Relaxed surfaces of PtPdHg2 (I4/mmm)

Miller indices refer to the conventional cell with roughly a = 4.3 Å, c = 7.7 Å. A slab's termination, or an adsorbate's site, needn't be the most stable one. Unless it was free, the lattice is the bulk crystal's, which may come from another functional.

A (112) slab (14 Hg, 7 Pd and 7 Pt atoms), relaxed in r2SCAN:
28
Lattice="4.874 0 0 0 6.0643 0 0 0 28.5237" pbc="T T F"
Hg 4.315 1.527 6.957
Hg 4.315 4.537 6.957
Pd 1.828 0 7.281
Pt 1.874 3.032 7.288
Pt 0.036 0 9.533
Hg 2.51 1.51 9.53
Pd 0.039 3.032 9.527
Hg 2.51 4.555 9.53
Pd 3.004 0 11.9
Hg 0.573 1.517 11.884
Pt 3.009 3.032 11.893
Hg 0.573 4.547 11.884
Pt 1.101 0 14.262
Hg 3.538 1.517 14.262
Pd 1.101 3.032 14.262
Hg 3.538 4.547 14.262
Pd 4.072 0 16.623
Hg 1.63 1.517 16.64
Pt 4.067 3.032 16.63
Hg 1.63 4.547 16.64
Pt 2.167 0 18.991
Hg 4.566 1.51 18.994
Pd 2.163 3.032 18.997
Hg 4.566 4.555 18.994
Pd 0.375 0 21.243
Pt 0.329 3.032 21.235
Hg 2.762 1.527 21.567
Hg 2.762 4.537 21.567

A (100) slab (14 Hg, 7 Pd and 7 Pt atoms), relaxed in r2SCAN:
28
Lattice="4.2881 0 0 0 7.6319 0 0 0 27.1443" pbc="T T F"
Hg 2.144 1.872 6.917
Hg 2.144 5.759 6.917
Pd 0 3.816 7.323
Pt 0 0 7.354
Pt 2.144 3.816 9.25
Pd 2.144 0 9.288
Hg 0 1.924 9.299
Hg 0 5.708 9.299
Pt 0 0 11.415
Hg 2.144 1.913 11.424
Pd 0 3.816 11.424
Hg 2.144 5.719 11.424
Pd 2.144 0 13.572
Hg 0 1.898 13.572
Pt 2.144 3.816 13.572
Hg 0 5.734 13.572
Pt 0 0 15.729
Hg 2.144 1.913 15.72
Pd 0 3.816 15.72
Hg 2.144 5.719 15.72
Hg 0 1.924 17.845
Hg 0 5.708 17.845
Pd 2.144 0 17.856
Pt 2.144 3.816 17.894
Pt 0 0 19.79
Pd 0 3.816 19.821
Hg 2.144 1.872 20.227
Hg 2.144 5.759 20.227

A (111) slab (16 Hg, 8 Pd and 8 Pt atoms), relaxed in r2SCAN:
32
Lattice="6.0643 0 0 -3.0321 8.2122 0 0 0 25.5515" pbc="T T F"
Hg 4.565 2.072 7.221
Pd 0.114 7.953 8.119
Pt 2.923 7.969 8.146
Hg 1.524 5.572 8.198
Hg -1.516 5.78 8.375
Pd -0.063 3.555 9.286
Pt 3.112 3.562 9.283
Hg 1.528 1.322 9.678
Hg 4.548 1.195 10.094
Pt -0.024 7.082 10.74
Pd 3.057 7.064 10.753
Hg 1.517 4.781 11.306
Hg -1.504 4.78 11.385
Pt 0.024 2.45 12.077
Pd 2.998 2.458 12.063
Hg 1.517 0.139 12.712
Hg 4.548 0.048 12.84
Pd 0.034 5.942 13.488
Pt 3.008 5.95 13.474
Hg 1.515 3.619 14.246
Hg 4.536 3.619 14.167
Pd -0.025 1.336 14.799
Pt 3.056 1.318 14.812
Hg -1.516 7.205 15.458
Hg 1.505 7.078 15.873
Pt -0.08 4.838 16.269
Pd 3.095 4.845 16.266
Hg 4.548 2.62 17.177
Pt 0.109 0.431 17.405
Pd 2.918 0.447 17.433
Hg 1.508 2.828 17.353
Hg -1.533 6.328 18.33

A (213) slab (28 Hg, 14 Pd and 14 Pt atoms), relaxed in r2SCAN:
56
Lattice="9.5885 0 0 -1.9177 9.5574 0 0 0 24.9994" pbc="T T F"
Hg -0.075 4.275 7.538
Pd 7.987 6.64 7.485
Hg -0.895 9.267 7.486
Hg 3.888 0.224 8.093
Pt 1.942 2.32 8.107
Hg 2.857 5 8.131
Pt 1.019 7.126 8.156
Hg 5.728 5.565 8.676
Hg 6.696 0.803 8.763
Pd 4.727 2.927 8.775
Pd 3.78 7.708 8.789
Pt 7.543 3.477 9.431
Pt 6.624 8.254 9.353
Hg -0.125 1.353 9.695
Hg -0.962 6.058 9.979
Pd 0.984 3.98 10.268
Pd -0.01 8.812 10.263
Hg 2.89 1.869 10.636
Hg 1.951 6.65 10.678
Pt 3.857 4.602 10.988
Pt 2.877 9.368 11.007
Hg 5.758 2.475 11.332
Hg 4.819 7.266 11.323
Pd 7.639 0.405 11.668
Pd 6.646 5.177 11.743
Hg 8.606 3.097 12.081
Hg 7.654 7.879 12.08
Pt 0.916 1.008 12.426
Pt 0.043 5.756 12.574
Hg 1.941 3.668 12.919
Hg 0.976 8.443 12.92
Pd 3.901 1.588 13.257
Pd 2.908 6.36 13.332
Hg 4.789 4.29 13.667
Hg 3.811 9.056 13.676
Pt 6.691 2.163 14.011
Pt 5.753 6.954 13.993
Hg 8.596 0.115 14.321
Hg 7.658 4.895 14.364
Pd -0.025 2.785 14.731
Pd -0.949 7.51 14.736
Hg 1.921 0.707 15.02
Hg 1.083 5.412 15.304
Pt 3.005 3.288 15.568
Pt 2.006 8.068 15.646
Pd 5.82 3.838 16.224
Hg 3.852 5.962 16.236
Pd 4.85 8.614 16.211
Hg 4.82 1.2 16.323
Pt 7.61 9.196 16.844
Hg 7.691 1.765 16.869
Pt 8.605 4.445 16.892
Hg 6.659 6.54 16.906
Pd 2.561 0.125 17.514
Hg 1.034 2.49 17.462
Hg -0.063 7.056 17.514
